Relaxed structures: P42/mnm ZnF2(101) on P42/mnm TiO2(100)

1 cell of ZnF2(101) on 2 of TiO2(100), with [010] along [010]; the film is strained by +5.0% and −2.0% in the plane and −1.5% along its normal. The learned potential PET-MAD placed the film on the substrate, for up to three pairs of terminations. DFT then relaxed up to 6 Å on each side of the interface, with the rest of the substrate held and the rest of the film rigid, and the same atoms of each slab alone.

The interface (28 F, 32 O, 16 Ti and 14 Zn atoms), relaxed in r2SCAN+rVV10:
90
Lattice="0 4.5875 0 -5.9148 0 0 0 0 50.4" pbc="T T F"
O -2.959 1.715 7.387
O -0.002 1.715 7.387
Ti -4.44 2.211 8.362
Ti -1.482 2.211 8.362
O -5.912 3.413 9.144
O -2.955 3.413 9.144
O -4.435 1.005 9.73
O -1.478 1.005 9.73
Ti -2.967 4.555 10.604
Ti -0.01 4.555 10.604
O -4.437 3.74 11.499
O -1.479 3.74 11.499
O -2.957 1.45 12.013
O 0.001 1.45 12.013
Ti -4.436 2.294 12.917
Ti -1.479 2.294 12.917
O -2.957 3.192 13.815
O 0 3.192 13.815
O -4.436 0.898 14.313
O -1.479 0.898 14.313
Ti -2.957 0 15.211
Ti 0 0 15.211
O -4.436 3.689 16.109
O -1.479 3.689 16.109
O -2.957 1.396 16.607
O 0 1.396 16.607
Ti -4.436 2.294 17.505
Ti -1.479 2.294 17.505
O -2.957 3.192 18.403
O 0 3.192 18.403
O -4.436 0.898 18.9
O -1.479 0.898 18.9
Ti -2.957 0 19.798
Ti 0 0 19.798
O -4.436 3.711 20.696
O -1.479 3.715 20.684
O -5.905 1.42 21.211
O -2.967 1.42 21.21
Ti -4.437 2.281 22.092
Ti -1.478 2.273 22.119
O -2.95 3.274 22.959
O -0.007 3.275 22.961
O -1.48 1.014 23.512
O -4.434 1.03 23.563
Ti -5.901 4.538 24.365
Ti -2.972 4.537 24.354
O -4.436 3.701 25.217
O -1.476 3.815 25.265
F -2.984 1.229 25.996
F -5.91 1.265 25.98
Zn -4.464 2.466 26.774
Zn -1.516 0.111 27.026
F -2.879 3.43 27.744
F -5.799 3.679 27.756
F -4.32 1.448 28.575
F -1.35 1.133 28.679
Zn -5.614 0.136 29.457
Zn -2.72 2.43 29.459
F -1.046 3.393 30.24
F -3.991 3.789 30.251
F -5.564 1.058 31.247
F -2.615 1.546 31.247
Zn -3.863 0.153 32.012
Zn -0.906 2.448 32.013
F -5.116 3.354 32.783
F -2.162 3.84 32.776
F -3.736 1.058 33.813
F -0.787 1.546 33.813
Zn -2.035 0.153 34.578
Zn -4.993 2.448 34.579
F -3.288 3.354 35.348
F -0.334 3.84 35.342
F -1.908 1.058 36.379
F -4.873 1.546 36.379
Zn -0.206 0.153 37.143
Zn -3.165 2.448 37.145
F -1.46 3.354 37.914
F -4.42 3.84 37.907
F -0.098 1.077 38.936
F -3.058 1.526 38.933
Zn -4.345 0.197 39.718
Zn -1.388 2.402 39.718
F -5.632 3.382 40.398
F -2.673 3.809 40.398
F -4.236 1.112 41.544
F -1.277 1.487 41.543
Zn -5.364 2.627 42.217
Zn -2.403 4.558 42.22
F -3.779 3.451 43
F -0.821 3.735 43.006

The strained slab of P42/mnm ZnF2(101) alone (28 F and 14 Zn atoms), relaxed in r2SCAN+rVV10:
42
Lattice="0 4.5875 0 -5.9148 0 0 0 0 30.24" pbc="T T F"
F -3.282 1.172 6.696
F -0.325 1.432 6.696
Zn -1.705 0.355 7.491
Zn -4.663 2.248 7.49
F -2.77 3.408 8.158
F -5.726 3.783 8.159
F -1.384 1.099 9.301
F -4.341 1.503 9.299
Zn -5.634 0.106 9.985
Zn -2.677 2.497 9.985
F -1.007 3.376 10.767
F -3.966 3.814 10.765
F -5.559 1.058 11.788
F -2.61 1.547 11.788
Zn -3.858 0.153 12.553
Zn -0.901 2.449 12.554
F -5.111 3.355 13.323
F -2.157 3.841 13.317
F -3.731 1.058 14.354
F -0.782 1.547 14.354
Zn -2.03 0.153 15.118
Zn -4.988 2.449 15.12
F -3.283 3.355 15.889
F -0.329 3.841 15.882
F -1.903 1.058 16.919
F -4.869 1.547 16.919
Zn -0.202 0.153 17.684
Zn -3.16 2.449 17.685
F -4.415 3.841 18.448
F -1.455 3.355 18.455
F -0.093 1.077 19.476
F -3.053 1.527 19.474
Zn -4.34 0.198 20.259
Zn -1.383 2.403 20.258
F -5.627 3.383 20.938
F -2.668 3.809 20.939
F -4.231 1.113 22.085
F -1.272 1.488 22.083
Zn -5.359 2.628 22.758
Zn -2.398 4.559 22.761
F -3.774 3.452 23.54
F -0.816 3.736 23.546
